Relaxed crystal structures

AgCuF3 (P-1), relaxed in r2SCAN+U:
{"group": "P-1", "cell": {"a": 5.568, "b": 5.562, "c": 8.054, "alpha": 89, "beta": 89.41, "gamma": 86.19}, "sites": [["Ag", "2i", 0.0356, 0.5044, 0.2506], ["Ag", "2i", 0.4641, 0.0121, 0.7506], ["Cu", "1a", 0, 0, 0], ["Cu", "1b", 0, 0, 0.5], ["Cu", "1e", 0.5, 0.5, 0], ["Cu", "1h", 0.5, 0.5, 0.5], ["F", "2i", 0.0275, 0.9202, 0.7283], ["F", "2i", 0.187, 0.2682, 0.9636], ["F", "2i", 0.2329, 0.3124, 0.5365], ["F", "2i", 0.2854, 0.7874, 0.4503], ["F", "2i", 0.2926, 0.7917, 0.0449], ["F", "2i", 0.4941, 0.4187, 0.2286]]}

CuSiF6 (P-1), relaxed in r2SCAN+U:
{"group": "P-1", "cell": {"a": 5.194, "b": 5.119, "c": 5.06, "alpha": 57.31, "beta": 55.73, "gamma": 55.77}, "sites": [["Cu", "1a", 0, 0, 0], ["Si", "1h", 0.5, 0.5, 0.5], ["F", "2i", 0.7342, 0.1464, 0.3834], ["F", "2i", 0.404, 0.7212, 0.1528], ["F", "2i", 0.1599, 0.4005, 0.7153]]}

PbCuF4 (I4/mcm), relaxed in r2SCAN+U:
{"group": "I4/mcm", "cell": {"a": 5.71, "c": 10.816}, "sites": [["Pb", "4a", 0, 0, 0.25], ["Cu", "4d", 0, 0.5, 0], ["F", "16l", 0.1692, 0.6692, 0.1215]]}

CaPbCu2F8 (P4/mcc), relaxed in r2SCAN+U:
{"group": "P4/mcc", "cell": {"a": 5.568, "c": 10.495}, "sites": [["Pb", "2a", 0, 0, 0.25], ["Ca", "2c", 0.5, 0.5, 0.25], ["Cu", "4e", 0, 0.5, 0], ["F", "16n", 0.1852, 0.6613, 0.1253]]}

NaBiCu2F8 (I422), relaxed in r2SCAN+U:
{"group": "I422", "cell": {"a": 5.421, "c": 10.439}, "sites": [["Bi", "2a", 0, 0, 0], ["Na", "2b", 0, 0, 0.5], ["Cu", "4d", 0, 0.5, 0.25], ["F", "16k", 0.1753, 0.3174, 0.1242]]}

Cu2HfF8 (I422), relaxed in r2SCAN+U:
{"group": "I422", "cell": {"a": 5.335, "c": 9.819}, "sites": [["Hf", "2a", 0, 0, 0], ["Cu", "4d", 0, 0.5, 0.25], ["F", "16k", 0.1526, 0.2914, 0.118]]}

NaCu2ScF8 (I422), relaxed in r2SCAN+U:
{"group": "I422", "cell": {"a": 5.233, "c": 9.958}, "sites": [["Sc", "2a", 0, 0, 0], ["Na", "2b", 0, 0, 0.5], ["Cu", "4d", 0, 0.5, 0.25], ["F", "16k", 0.1671, 0.2981, 0.1183]]}

NaCu2ScF8 (C2/m), relaxed in r2SCAN+U:
{"group": "C2/m", "cell": {"a": 9.593, "b": 6.502, "c": 4.828, "beta": 93.4}, "sites": [["Sc", "2a", 0, 0, 0], ["Na", "2b", 0, 0.5, 0], ["Cu", "4f", 0.25, 0.25, 0.5], ["F", "8j", 0.0961, 0.2289, 0.2246], ["F", "4i", 0.1547, 0, 0.7454], ["F", "4i", 0.67, 0, 0.6505]]}

NaCu2ScF8 (P4/mcc), relaxed in r2SCAN+U:
{"group": "P4/mcc", "cell": {"a": 5.234, "c": 9.971}, "sites": [["Sc", "2a", 0, 0, 0.25], ["Na", "2c", 0.5, 0.5, 0.25], ["Cu", "4e", 0, 0.5, 0], ["F", "16n", 0.1661, 0.2986, 0.1319]]}
